Relaxed point defects in SnSi3Cd8O16 (C222)

Each is one defect in a periodic cell, named by the atoms that it adds and removes. Nearby atoms may have rearranged, and its site needn't be the most stable one. Unless it was free, the lattice is the bulk crystal's, which may come from another functional.

O in place of one Si atom (Cd24O49Si8Sn3, charge +2), loosely relaxed in r2SCAN:
84
Lattice="0 0 10.0088 -9.2035 -5.9397 0 9.2035 -5.9397 0" pbc="T T T"
Sn -3.05 -5.918 0.025
Sn 3.062 -5.895 0.025
Cd -4.563 -8.892 0.693
Cd 1.524 -8.897 0.674
Cd -1.487 -2.971 0.668
O -1.089 -0.936 1.2
O 1.028 -10.908 1.297
O 2.016 -6.906 1.316
O -1.963 -4.958 1.32
O -4.116 -6.875 1.357
O 4.098 -4.932 1.357
O 0.752 -3.927 1.413
O -2.388 -9.844 1.477
O 5.392 -7.965 1.497
O -0.736 -7.942 1.452
O -5.478 -3.906 1.459
O 2.368 -2.012 1.453
Cd -6.147 -5.922 1.82
Cd 6.09 -5.934 1.928
Cd 0.034 -5.938 1.966
Si -1.553 -8.886 2.52
Si -4.637 -2.994 2.538
Si 1.52 -2.968 2.499
Cd 9.023 -5.969 3.15
Cd 3.053 -5.961 3.296
Cd -2.979 -5.897 3.262
O -3.635 -3.824 3.547
O 0.472 -2.178 3.491
O -0.54 -9.698 3.551
O 3.547 -8.17 3.587
O -2.569 -8.067 3.551
O 2.508 -3.748 3.575
O 0.986 -6.818 4.013
O 7.047 -6.838 3.979
O -7.248 -5.349 4.001
O -0.927 -5.083 4.022
O 5.112 -5.115 4.025
O -5.332 -6.718 4.119
Cd 1.541 -8.926 4.437
Cd -1.549 -2.987 4.358
Cd 4.595 -3.001 4.424
O -6.73 -6.61 4.483
Si 0.015 -5.976 5.022
Si 6.09 -5.992 5.003
Cd -1.549 -8.944 5.644
Cd 1.499 -3.064 5.63
Cd -4.601 -3.056 5.682
O -6.988 -6.807 5.88
O -0.941 -6.863 6.009
O 5.165 -6.886 6.012
O 7.048 -5.1 5.993
O 0.955 -5.123 6.057
O -4.886 -5.149 6.157
O 0.576 -9.753 6.431
O -3.61 -8.139 6.447
O -2.372 -3.793 6.445
O 2.511 -8.098 6.503
O 3.6 -3.792 6.498
O -0.475 -2.122 6.466
Cd -2.954 -5.976 6.734
Cd 9.135 -5.899 6.711
Cd 3.091 -5.967 6.771
Si -4.604 -8.898 7.518
Si 1.518 -8.924 7.516
Si -1.46 -2.942 7.52
Cd -6.037 -5.86 7.953
Cd 0.021 -5.931 8.095
Cd 6.123 -5.917 8.062
O -5.431 -7.908 8.538
O -2.317 -1.997 8.547
O 2.334 -9.869 8.582
O 0.655 -8.002 8.569
O -0.615 -3.858 8.59
O 5.413 -3.883 8.611
O 1.129 -0.906 8.59
O -1.068 -10.882 8.661
O -2.006 -6.881 8.704
O 4.15 -6.868 8.742
O 2.017 -4.953 8.696
O -4.086 -4.884 8.763
Cd 1.581 -2.922 9.322
Cd -1.53 -8.89 9.361
Cd 4.632 -8.849 9.398
Sn -9.169 -5.924 9.926

O in place of one Si atom (Cd24O49Si8Sn3, charge -2), loosely relaxed in r2SCAN:
84
Lattice="0 0 10.0088 -9.2035 -5.9397 0 9.2035 -5.9397 0" pbc="T T T"
Sn 2.709 -6.215 0.018
Sn -2.899 -6.175 0.113
Cd 4.585 -3.179 0.624
Cd -1.511 -2.935 0.743
Cd 1.616 -9.002 0.975
O -7.914 -5.184 1.13
O -1.379 -7.547 1.162
O 3.958 -5.182 1.222
O -4.151 -7.069 1.31
O -1.119 -0.836 1.278
O -2.529 -9.867 1.432
O -2.09 -4.925 1.383
O 2.384 -2.123 1.43
O 5.562 -8.059 1.517
O -5.421 -3.895 1.474
O 0.565 -3.874 1.515
O 1.914 -6.949 1.678
Cd -6.018 -6.031 1.911
Cd 6.027 -5.956 1.961
Cd -0.047 -5.934 2.052
Si -1.629 -8.786 2.236
Si 1.468 -2.939 2.517
O -0.153 -9.367 2.59
Si -4.55 -3.016 2.553
Cd 0.036 -11.639 3.314
Cd -3.024 -6.01 3.311
Cd 3.05 -5.934 3.311
O 0.513 -2.015 3.491
O -2.392 -8.206 3.579
O 3.687 -8.116 3.577
O -3.592 -3.86 3.603
O 2.401 -3.771 3.592
O -6.818 -5.059 3.892
O -5.044 -6.888 4.026
O 5.077 -5.097 3.985
O 7.006 -6.785 4.103
O -0.954 -5.085 4.096
O 1.011 -6.806 4.174
Cd 1.546 -8.942 4.358
Cd 4.582 -3.029 4.401
Cd -1.507 -2.925 4.378
Si -6.027 -5.978 4.975
Si -0.008 -5.968 5.111
Si 5.963 -5.969 5.064
O 0.01 -10.313 5.179
Cd -1.64 -8.963 5.642
Cd -4.572 -3.065 5.649
Cd 1.542 -2.964 5.658
O -7.042 -6.818 5.931
O 4.947 -6.874 5.975
O -5.082 -5.162 6.042
O -0.967 -6.871 6.062
O 0.906 -5.048 6.117
O 6.728 -5.048 6.153
O 3.593 -3.845 6.444
O -0.547 -2.127 6.44
O 2.534 -8.389 6.524
O -3.673 -8.091 6.478
O -2.499 -3.772 6.584
Cd 0.011 -11.837 6.664
Cd -3.047 -5.948 6.84
Cd 3 -6.045 6.892
O 1.767 -9.299 7.363
Si 4.533 -2.983 7.495
Si -1.51 -2.875 7.545
Cd -6.113 -5.885 8.066
Cd 0.062 -5.75 8.138
Cd 6.037 -5.847 8.17
O 2.509 -9.723 8.546
O -5.547 -7.949 8.484
O -2.343 -1.879 8.549
O -0.951 -10.677 8.63
O -1.899 -6.835 8.581
O 5.334 -3.878 8.59
O 0.985 -0.905 8.59
O 2.116 -4.841 8.748
O -0.651 -3.731 8.654
O 4.081 -6.96 8.808
O -4.06 -5.095 8.902
Cd -0.784 -8.613 9.105
O 1.067 -7.368 9.274
Cd -4.499 -3.017 9.363
Cd 1.604 -2.86 9.362
Sn -0.052 -11.825 9.934

O in place of one Si atom (Cd24O49Si8Sn3, charge +1, atomic moments summing to 0.9 μB), loosely relaxed in r2SCAN:
84
Lattice="0 0 10.0088 -9.2035 -5.9397 0 9.2035 -5.9397 0" pbc="T T T"
Sn -3.065 -5.917 0.014
Sn 3.08 -5.905 0.018
Cd 1.525 -8.884 0.622
Cd -1.489 -2.968 0.648
Cd -4.591 -8.883 0.713
O -1.082 -0.937 1.206
O 1.008 -10.877 1.284
O 2.019 -6.909 1.305
O -1.973 -4.951 1.305
O -4.122 -6.861 1.374
O 4.091 -4.933 1.363
O -5.479 -3.881 1.434
O 0.765 -3.913 1.423
O -2.396 -9.833 1.479
O -0.745 -7.929 1.462
O 5.4 -7.949 1.469
O 2.389 -1.991 1.485
Cd -6.157 -5.892 1.778
Cd 6.096 -5.926 1.934
Cd 0.036 -5.926 1.954
Si -1.556 -8.881 2.524
Si 4.575 -8.915 2.508
Si 1.528 -2.95 2.514
Cd 9.048 -5.97 3.155
Cd -2.979 -5.895 3.249
Cd 3.05 -5.939 3.286
O -0.545 -9.707 3.547
O -3.631 -3.812 3.52
O 0.467 -2.168 3.496
O 3.569 -8.15 3.571
O -2.57 -8.069 3.563
O 2.521 -3.72 3.592
O -7.154 -5.371 3.912
O 0.989 -6.83 3.998
O 7.039 -6.828 3.979
O -0.922 -5.083 4.021
O 5.114 -5.085 4.025
Cd 1.551 -8.943 4.416
Cd -1.547 -2.985 4.38
O -6.662 -6.597 4.498
O -5.224 -6.621 4.455
Cd 4.597 -2.97 4.462
Si 0.027 -5.98 5.01
Si 6.087 -5.968 4.998
Cd -4.582 -3.021 5.627
Cd -1.53 -8.946 5.652
Cd 1.489 -3.047 5.652
O -7.161 -6.755 5.851
O -0.922 -6.869 6
O 5.162 -6.858 6.007
O 0.98 -5.132 6.033
O 7.049 -5.089 5.991
O -4.894 -5.128 6.161
O 0.583 -9.762 6.408
O -3.574 -8.169 6.508
O 2.535 -8.124 6.484
O -2.433 -3.798 6.461
O 3.579 -3.772 6.517
O -0.499 -2.131 6.474
Cd 9.111 -5.913 6.702
Cd -2.93 -6 6.759
Cd 3.086 -5.966 6.764
Si 1.532 -8.947 7.498
Si -1.489 -2.962 7.511
Si 4.6 -2.982 7.55
Cd -6.079 -5.922 7.921
Cd 0.031 -5.945 8.084
Cd 6.126 -5.94 8.057
O 0.664 -8.014 8.54
O 2.341 -9.902 8.556
O -5.421 -7.928 8.578
O -0.635 -3.886 8.571
O 5.39 -3.933 8.636
O -2.342 -2.02 8.553
O 1.108 -0.945 8.61
O -1.067 -10.881 8.651
O -1.996 -6.898 8.727
O 4.132 -6.893 8.721
O 2.02 -4.966 8.702
O -4.116 -4.93 8.734
Cd 1.567 -2.95 9.325
Cd -1.548 -8.907 9.374
Cd 4.637 -8.877 9.358
Sn 0.029 -11.859 9.923

O in place of one Si atom (Cd24O49Si8Sn3, charge -1, atomic moments summing to 0.9 μB), loosely relaxed in r2SCAN:
84
Lattice="0 0 10.0088 -9.2035 -5.9397 0 9.2035 -5.9397 0" pbc="T T T"
Sn 2.736 -6.255 0
Sn -2.94 -6.153 0.133
Cd 4.556 -3.172 0.624
Cd -1.498 -2.924 0.761
Cd 1.569 -8.979 1.04
O -7.878 -5.154 1.058
O -1.367 -7.529 1.209
O 3.975 -5.205 1.188
O -4.15 -7.072 1.347
O -1.098 -0.825 1.294
O -2.539 -9.828 1.412
O -2.122 -4.901 1.391
O 2.379 -2.116 1.411
O 5.558 -8.034 1.519
O -5.432 -3.867 1.463
O 0.551 -3.852 1.515
O 1.87 -6.909 1.644
Cd -6.019 -6.017 1.892
Cd 6.048 -5.933 1.948
Cd -0.074 -5.89 2.079
Si -1.642 -8.778 2.264
Si -4.56 -2.997 2.548
Si 1.474 -2.926 2.51
O -0.183 -9.416 2.611
Cd 0.027 -11.648 3.349
Cd -3.037 -6 3.33
Cd 3.049 -5.923 3.281
O 0.528 -2.007 3.5
O -2.391 -8.208 3.615
O 3.657 -8.106 3.569
O -3.6 -3.837 3.6
O 2.412 -3.768 3.573
O -6.841 -5.07 3.864
O -5.041 -6.876 4.039
O 5.085 -5.089 3.972
O 0.983 -6.814 4.137
O 7.016 -6.785 4.097
O -0.97 -5.084 4.138
Cd 1.526 -8.944 4.285
Cd 4.596 -3.016 4.392
Cd -1.495 -2.923 4.366
Si -6.041 -5.966 4.962
Si 5.968 -5.965 5.049
Si 0.008 -5.974 5.121
O 0.062 -10.287 5.248
Cd -4.523 -3.061 5.63
Cd 1.544 -2.962 5.641
Cd -1.622 -8.96 5.671
O 4.937 -6.872 5.949
O -7.045 -6.811 5.932
O -5.115 -5.123 6.03
O -0.919 -6.871 6.113
O 0.967 -5.071 6.103
O 6.74 -5.062 6.149
O 3.616 -3.797 6.437
O -0.551 -2.162 6.441
O 2.5 -8.339 6.489
O -3.639 -8.073 6.505
O -2.514 -3.793 6.608
Cd 9.173 -5.938 6.655
Cd -3.053 -5.945 6.852
Cd 3.059 -5.939 6.85
O 1.784 -9.021 7.478
Si 4.57 -2.979 7.509
Si -1.5 -2.913 7.557
Cd -6.117 -5.963 8.023
Cd 0.058 -5.835 8.134
Cd 6.06 -5.875 8.168
O 2.605 -9.698 8.371
O -5.524 -7.988 8.528
O -0.941 -10.717 8.622
O -1.924 -6.83 8.621
O 5.369 -3.899 8.586
O -2.325 -1.91 8.57
O 1.01 -0.932 8.576
O 4.064 -7.005 8.75
O 2.079 -4.912 8.736
O -0.638 -3.781 8.651
O -4.135 -5.116 8.911
Cd -0.988 -8.676 9.2
O 1.059 -7.529 9.259
Cd -4.422 -3.014 9.401
Cd 1.588 -2.913 9.356
Sn -0.029 -11.859 9.926

O in place of one Sn atom (Cd24O49Si9Sn2, charge -2), loosely relaxed in r2SCAN:
84
Lattice="0 0 10.0088 -9.2035 -5.9397 0 9.2035 -5.9397 0" pbc="T T T"
Sn 2.997 -5.961 0.008
Sn -2.984 -5.902 0.006
O -0.5 -11.536 0.13
Cd -1.406 -2.791 0.492
Cd 1.517 -9.06 0.702
Cd -4.608 -8.873 0.678
O 7.923 -6.549 0.885
O -1.946 -4.813 1.243
O 1.952 -6.982 1.285
O -4.033 -6.84 1.345
O 4.047 -4.988 1.326
O -5.244 -3.881 1.383
O 0.742 -3.895 1.379
O 1.277 -10.943 1.476
O -2.553 -9.681 1.522
O -0.783 -7.897 1.478
O 5.608 -7.911 1.464
O 2.575 -2.146 1.492
Cd -6.083 -5.941 1.901
Cd -0.002 -5.895 1.928
Cd 6.083 -5.819 1.974
Si 1.569 -2.975 2.468
Si -4.484 -2.919 2.458
Si -1.615 -8.81 2.552
Cd 0.06 -11.789 3.03
Cd -3.057 -5.869 3.256
Cd 3.062 -5.935 3.265
O 0.508 -2.081 3.35
O -0.641 -9.694 3.543
O 3.692 -8.051 3.471
O -3.554 -3.741 3.55
O -2.523 -7.981 3.641
O 2.42 -3.816 3.612
O 7.118 -6.738 3.943
O -5.16 -6.769 3.991
O 0.975 -6.821 3.994
O -0.906 -5.053 3.984
O -7.061 -4.991 4.113
O 5.182 -5.014 4.068
Cd 1.527 -8.906 4.323
Cd -1.485 -2.917 4.296
Cd -4.624 -8.861 4.415
Si -6.131 -5.942 5.03
Si 0.014 -5.949 4.996
Si 6.163 -5.94 5.01
Cd -4.616 -3.028 5.597
Cd -1.484 -8.971 5.676
Cd 1.508 -2.986 5.702
O -7.062 -6.9 5.941
O 5.184 -6.869 5.949
O -0.932 -6.835 5.991
O 0.973 -5.09 6.007
O -5.175 -5.108 6.066
O 7.1 -5.127 6.076
O 2.439 -8.07 6.419
O -2.536 -3.925 6.354
O -0.643 -2.214 6.405
O -3.566 -8.173 6.474
O 3.637 -3.82 6.528
O 0.529 -9.802 6.587
Cd -3.109 -6.027 6.776
Cd 3.074 -5.955 6.754
Cd 0.022 -0.097 7.008
Si -1.611 -3.086 7.414
Si 1.547 -8.92 7.527
Si 4.662 -3.024 7.547
Cd -0.008 -6.003 8.048
Cd 6.095 -6.056 8.07
Cd -6.208 -5.97 8.178
O -2.53 -2.195 8.443
O 2.516 -9.761 8.536
O -0.784 -4.001 8.49
O -5.284 -7.979 8.614
O 0.697 -8.009 8.603
O 5.486 -3.999 8.571
O 1.139 -1.031 8.589
O -1.986 -6.996 8.744
O 4.069 -6.917 8.705
O -4.107 -5.051 8.68
O 1.96 -4.96 8.716
O 8.002 -5.168 8.879
Cd -4.609 -3.018 9.319
Cd 1.543 -2.894 9.297
Cd -1.508 -9.015 9.436

O in place of one Sn atom (Cd24O49Si9Sn2, charge -1, atomic moments summing to 0.9 μB), loosely relaxed in r2SCAN:
84
Lattice="0 0 10.0088 -9.2035 -5.9397 0 9.2035 -5.9397 0" pbc="T T T"
Sn -3.004 -5.936 0.001
Sn 3.001 -5.939 0.002
Cd -1.488 -2.864 0.541
Cd 1.496 -8.994 0.689
Cd -4.622 -8.871 0.689
O 8.038 -6.623 0.94
O 1.956 -6.941 1.291
O -4.094 -6.846 1.325
O 4.076 -4.976 1.306
O -1.982 -4.877 1.273
O 1.164 -10.896 1.445
O -5.288 -3.869 1.389
O 0.683 -3.858 1.386
O -2.498 -9.721 1.522
O -0.76 -7.905 1.489
O 5.619 -7.929 1.478
O 2.509 -2.106 1.455
Cd -6.142 -5.916 1.877
Cd -0.005 -5.886 1.948
Cd 6.097 -5.836 1.962
Si 1.54 -2.95 2.464
Si -4.503 -2.925 2.47
Si -1.595 -8.82 2.562
Cd 0.034 -11.786 3.096
Cd -3.082 -5.883 3.248
Cd 3.065 -5.924 3.261
O 0.513 -2.068 3.396
O 3.681 -8.043 3.473
O -0.623 -9.677 3.58
O -2.537 -7.992 3.618
O -3.578 -3.755 3.557
O 2.427 -3.802 3.572
O 7.124 -6.741 3.94
O -5.193 -6.782 3.97
O 0.982 -6.806 4
O -0.916 -5.05 3.997
O -7.087 -5.005 4.067
O 5.188 -5.021 4.055
Cd 1.535 -8.893 4.345
Cd -1.497 -2.925 4.319
Cd -4.617 -8.865 4.401
Si -6.146 -5.942 5.005
Si 0.017 -5.94 5.003
Si 6.165 -5.939 5.005
Cd -4.612 -3.019 5.604
Cd -1.499 -8.952 5.684
Cd 1.53 -2.991 5.657
O -7.081 -6.882 5.948
O 5.196 -6.867 5.953
O -0.922 -6.829 6.003
O -5.19 -5.101 6.036
O 0.975 -5.074 6.012
O 7.111 -5.126 6.073
O 2.438 -8.079 6.435
O -2.526 -3.893 6.383
O -0.624 -2.195 6.427
O -3.583 -8.127 6.459
O 3.68 -3.844 6.52
O 0.521 -9.807 6.596
Cd 3.068 -5.959 6.746
Cd -3.08 -6 6.755
Cd 0.027 -0.085 6.906
Si -1.594 -3.058 7.443
Si -4.518 -8.959 7.535
Si 1.542 -8.929 7.538
Cd -6.149 -5.964 8.127
Cd -0.005 -5.988 8.058
Cd 6.098 -6.041 8.054
O 2.504 -9.777 8.549
O -0.754 -3.966 8.518
O 5.59 -3.95 8.545
O -2.509 -2.165 8.479
O -5.323 -8.018 8.606
O 0.683 -8.018 8.611
O 1.149 -0.98 8.565
O -1.98 -6.997 8.738
O 4.078 -6.903 8.708
O -4.096 -5.041 8.674
O 1.962 -4.939 8.712
O 8.049 -5.236 9.019
Cd -4.627 -3.014 9.309
Cd 1.503 -2.884 9.318
Cd -1.489 -9.011 9.463
O 8.856 -5.927 10.004

O in place of one Sn atom (Cd24O49Si9Sn2, charge +1, atomic moments summing to 0.8 μB), loosely relaxed in r2SCAN:
84
Lattice="0 0 10.0088 -9.2035 -5.9397 0 9.2035 -5.9397 0" pbc="T T T"
O -0.005 -0.004 0.46
Cd 1.487 -8.944 0.57
Cd -1.505 -2.946 0.571
Cd 4.59 -2.975 0.651
O 0.8 -11.117 1.248
O -0.809 -0.769 1.244
O -4.102 -6.915 1.306
O 1.966 -6.923 1.298
O -1.984 -4.966 1.299
O 4.085 -4.978 1.304
O -0.65 -8.052 1.422
O 5.554 -8.032 1.441
O -5.559 -3.855 1.438
O 0.63 -3.831 1.423
O -2.396 -9.88 1.474
O 2.379 -2.007 1.469
Cd -0.008 -5.943 1.936
Cd -6.076 -5.959 1.969
Cd 6.062 -5.927 1.97
Si -1.518 -8.947 2.505
Si -4.606 -2.974 2.479
Si 1.502 -2.938 2.503
Cd -3.039 -5.968 3.269
Cd 3.025 -5.92 3.27
O -0.517 -9.757 3.534
O -2.468 -8.096 3.543
O 3.674 -8.029 3.511
Cd 9.196 -5.941 3.512
O -3.685 -3.858 3.514
O 2.456 -3.79 3.537
O 0.505 -2.127 3.534
O -5.177 -6.822 4.021
O 0.941 -6.819 3.984
O 7.059 -6.819 3.961
O -7.071 -5.067 3.963
O -0.953 -5.067 3.983
O 5.162 -5.066 4.022
Cd 1.563 -8.892 4.373
Cd -1.575 -2.993 4.375
Cd 4.595 -2.973 4.381
Si -6.14 -5.94 5.009
Si -0.007 -5.943 4.992
Si 6.127 -5.947 5.009
Cd -4.608 -2.975 5.615
Cd -1.533 -8.911 5.657
Cd 1.52 -2.976 5.653
O -7.126 -6.805 5.992
O -0.963 -6.812 5.996
O 5.196 -6.832 6.022
O -5.208 -5.059 6.022
O 0.951 -5.073 5.995
O 7.114 -5.083 5.992
O 2.497 -8.074 6.439
O -2.51 -3.818 6.439
O 0.572 -9.76 6.484
O -3.636 -8.085 6.465
O 3.623 -3.805 6.464
O -0.589 -2.126 6.482
Cd -3.064 -5.958 6.744
Cd 3.048 -5.932 6.744
Cd -0.006 -0.003 6.858
Si 1.546 -8.906 7.501
Si -1.56 -2.983 7.499
Si 4.595 -2.976 7.509
Cd -0.008 -5.944 8.04
Cd 6.088 -5.981 8.072
Cd -6.102 -5.912 8.075
O -1.132 -10.961 8.646
O 2.425 -9.797 8.575
O -5.458 -7.984 8.568
O 0.688 -7.979 8.554
O -0.698 -3.905 8.553
O 5.447 -3.908 8.565
O -2.441 -2.095 8.575
O 1.121 -0.928 8.646
O -1.99 -6.971 8.701
O 4.08 -6.907 8.703
O -4.096 -4.989 8.704
O 1.976 -4.918 8.699
Cd -4.61 -2.978 9.302
Cd -1.514 -8.983 9.386
Cd 1.494 -2.91 9.382
Sn -3.023 -5.966 9.996
Sn 3.005 -5.928 9.991

Cd in place of one O atom (Cd25O47Si9Sn3, charge +2), loosely relaxed in r2SCAN:
84
Lattice="0 0 10.0088 -9.2035 -5.9397 0 9.2035 -5.9397 0" pbc="T T T"
Sn -2.922 -5.909 0.025
Sn 0.086 -11.516 0.082
Cd 0.909 -8.46 0.168
Cd 4.572 -3.044 0.6
Cd -1.495 -2.831 0.709
O 1.942 -6.904 1.236
O -2.352 -9.857 1.317
O -3.801 -7.107 1.301
O 4.131 -5.032 1.312
O -0.988 -0.769 1.309
O -0.837 -7.799 1.403
O -2.009 -4.865 1.371
O 0.676 -3.788 1.404
O 5.462 -8.119 1.451
O 2.445 -2.023 1.469
O -5.434 -4.101 1.592
Cd 6.108 -5.983 1.879
Cd 1.6 -10.232 1.996
Cd -5.659 -6.255 2.032
Cd 0.03 -5.808 1.952
Si -1.543 -8.914 2.384
Si 1.548 -2.942 2.506
Si -4.553 -3.065 2.569
O -0.354 -9.783 3.196
Cd 3.076 -5.969 3.237
Cd -2.888 -6.019 3.346
O 3.63 -8.129 3.513
Cd 8.938 -6.084 3.473
O 2.502 -3.82 3.512
O -2.448 -8.243 3.578
O -3.628 -3.895 3.64
O 0.577 -2.136 3.568
O 5.174 -5.112 3.949
O 6.948 -6.977 3.962
O 0.978 -6.816 3.968
O -7.087 -5.098 3.991
O -0.894 -5.044 3.959
O -5.092 -6.823 4.119
Cd 4.598 -3.037 4.38
Cd 1.612 -8.828 4.488
Cd -1.548 -3.043 4.47
Si 0.009 -5.959 4.97
Si 6.115 -5.977 4.964
Si -6.139 -5.955 5.05
Cd -1.528 -8.92 5.648
Cd 1.508 -2.986 5.629
Cd -4.524 -2.984 5.695
O 7.212 -5.106 5.811
O -1.027 -6.814 5.893
O -7.124 -6.83 6.009
O 5.188 -6.776 6.043
O 0.95 -5.094 5.987
O -5.241 -5.056 6.076
O 0.631 -9.792 6.356
O 2.625 -8.118 6.411
O 3.569 -3.804 6.395
O -3.625 -8.138 6.535
O -2.511 -3.862 6.539
O -0.598 -2.157 6.523
Cd 3.059 -5.946 6.746
Cd -3.138 -5.984 6.783
Cd 0.012 -0.031 6.827
Si 1.571 -8.915 7.383
Si 4.505 -3.012 7.482
Si -1.569 -2.984 7.571
Cd 6.116 -6.03 8.046
Cd -0.021 -5.809 7.957
Cd -6.16 -5.927 8.111
O 0.614 -7.86 8.181
O 5.307 -4.025 8.513
O -1.118 -10.913 8.643
O 2.293 -9.766 8.585
O -5.517 -8.025 8.56
O -0.698 -3.87 8.643
O -2.462 -2.09 8.614
O 4.066 -6.956 8.695
O -1.954 -6.879 8.66
O 2.01 -4.901 8.682
O -4.184 -5.039 8.828
O 1.045 -0.814 8.837
Cd -1.894 -8.969 9.072
Cd 1.46 -2.882 9.325
Cd -4.653 -3.004 9.389
Sn 3.047 -5.912 9.972

Cd in place of one O atom (Cd25O47Si9Sn3, charge +4), loosely relaxed in r2SCAN:
84
Lattice="0 0 10.0088 -9.2035 -5.9397 0 9.2035 -5.9397 0" pbc="T T T"
Sn -9.088 -5.895 0.041
Sn -2.827 -6.254 0.183
Cd 0.532 -8.762 0.287
Cd 4.309 -3.129 0.726
Cd -1.389 -2.974 0.796
O 4.08 -5.259 1.158
O 1.123 -10.688 1.291
O -0.981 -0.867 1.346
O -2.51 -9.827 1.397
O -1.14 -7.704 1.399
O -4.105 -7.149 1.36
O 1.791 -7.137 1.375
O -2.076 -4.968 1.438
O 0.661 -3.905 1.446
O 2.252 -1.963 1.379
O 5.715 -8.092 1.513
Cd -6.011 -5.998 1.791
O -5.28 -3.964 1.756
Cd 6.152 -5.965 1.955
Cd -0.03 -5.873 2.114
Si -1.757 -8.825 2.466
Si 1.484 -2.918 2.474
Cd 2 -9.005 2.693
Si -4.329 -2.963 2.652
Cd -0.078 -11.8 3.309
Cd 3.19 -5.868 3.262
O -0.562 -9.539 3.358
Cd -3.153 -5.913 3.362
O 2.531 -3.754 3.424
O -2.72 -8.096 3.591
O 3.874 -7.956 3.55
O 0.532 -2.123 3.559
O -3.443 -3.763 3.763
O 1.182 -6.842 4.015
O 7.084 -6.836 4.017
O -5.43 -6.561 3.968
O 5.268 -4.937 4.041
O -1.003 -5.286 4.172
O 1.844 -10.646 4.346
Cd -4.81 -8.751 4.27
Cd -1.433 -3.031 4.457
Si 0.125 -6.087 5.023
Si 6.196 -5.883 4.997
Si -6.287 -5.742 5.101
Cd 1.001 -8.837 5.277
Cd -1.975 -8.866 5.568
Cd 1.454 -2.915 5.617
Cd -4.473 -2.935 5.689
O -0.507 -7.28 5.993
O -7.238 -6.702 6.032
O 0.944 -5.091 6.025
O 7.296 -5.061 5.951
O 5.207 -6.678 6.062
O -5.259 -4.995 6.126
O 3.488 -3.66 6.302
O 2.683 -8.11 6.499
O -3.755 -7.989 6.548
O -0.601 -2.238 6.524
Cd 3.086 -5.801 6.566
O -2.537 -3.899 6.636
Cd -0.028 -0.119 6.824
Cd -3.249 -5.907 6.963
Si 4.445 -3.001 7.455
Si -1.54 -3.041 7.611
Cd 6.176 -6.082 8.038
Cd -0.014 -5.896 7.981
Si 2.493 -8.405 8.083
Cd -6.11 -5.984 8.161
O 5.281 -4.139 8.309
O -5.519 -8.109 8.632
O 2.193 -4.993 8.623
O -0.924 -10.854 8.677
O 2.414 -9.88 8.663
O 1.209 -7.573 8.66
O -1.861 -7.064 8.678
O -0.655 -3.927 8.675
O -2.384 -2.076 8.652
O 1.08 -0.972 8.717
O 3.776 -7.531 8.793
O -4.079 -5.272 8.994
Cd -2.126 -9.148 9.193
Cd 1.499 -3.033 9.278
Cd -4.257 -3.263 9.683
Sn 2.82 -6.206 10

Cd in place of one O atom (Cd25O47Si9Sn3, charge +1, atomic moments summing to 0.6 μB), loosely relaxed in r2SCAN:
84
Lattice="0 0 10.0088 -9.2035 -5.9397 0 9.2035 -5.9397 0" pbc="T T T"
Sn -2.919 -5.929 0.033
Sn 0.158 -11.579 0.102
Cd 0.877 -8.387 0.19
Cd 4.552 -3.032 0.604
Cd -1.505 -2.836 0.697
O -2.373 -9.843 1.344
O -3.831 -7.099 1.313
O 1.941 -6.837 1.263
O 4.155 -5.025 1.308
O -0.998 -0.795 1.306
O 5.467 -8.107 1.449
O -0.907 -7.752 1.437
O -2.02 -4.861 1.372
O 0.669 -3.781 1.396
O 2.432 -2.021 1.463
O -5.385 -4.113 1.587
Cd 6.122 -5.981 1.88
Cd 1.611 -10.134 1.96
Cd -5.7 -6.236 2.03
Cd 0.021 -5.79 1.964
Si -1.569 -8.899 2.411
Si 1.541 -2.941 2.501
Si -4.537 -3.064 2.565
O -0.393 -9.775 3.224
Cd 3.079 -5.971 3.224
Cd -2.898 -6.014 3.339
Cd 8.968 -6.072 3.439
O 3.649 -8.131 3.517
O 2.502 -3.815 3.504
O -2.474 -8.236 3.612
O -3.607 -3.883 3.642
O 0.573 -2.143 3.57
O 6.969 -6.952 3.97
O 0.977 -6.808 3.976
O -7.102 -5.117 3.958
O 5.173 -5.114 3.961
O -0.897 -5.036 3.97
O -5.102 -6.828 4.114
Cd 4.594 -3.037 4.375
Cd 1.603 -8.834 4.459
Cd -1.546 -3.029 4.464
Si -6.153 -5.954 5.033
Si 0.011 -5.951 4.976
Si 6.119 -5.973 4.975
Cd 1.51 -2.985 5.628
Cd -1.521 -8.917 5.662
Cd -4.53 -2.986 5.682
O 7.197 -5.103 5.847
O -1.023 -6.803 5.905
O -7.133 -6.829 5.996
O 5.193 -6.783 6.046
O 0.955 -5.086 5.99
O -5.254 -5.055 6.055
O 0.629 -9.794 6.345
O 2.621 -8.121 6.385
O 3.58 -3.804 6.394
O -3.616 -8.14 6.534
O -2.517 -3.872 6.529
O -0.611 -2.162 6.517
Cd 3.062 -5.953 6.748
Cd -3.137 -5.988 6.793
Cd 0.002 -0.03 6.834
Si 1.583 -8.926 7.371
Si 4.52 -3.017 7.482
Si -1.577 -2.995 7.563
Cd -0.022 -5.824 7.961
Cd 6.133 -6.035 8.059
Cd -6.156 -5.939 8.097
O 0.64 -7.865 8.174
O 2.326 -9.789 8.54
O 5.32 -4.03 8.512
O -5.504 -8.029 8.556
O -0.705 -3.882 8.634
O -2.476 -2.109 8.604
O -1.088 -10.949 8.691
O 4.074 -6.956 8.693
O -1.947 -6.911 8.671
O 2.014 -4.912 8.663
O -4.17 -5.058 8.819
O 1.048 -0.863 8.782
Cd -1.878 -9.007 9.139
Cd 1.46 -2.906 9.315
Cd -4.674 -3.02 9.389
Sn 3.057 -5.905 9.972
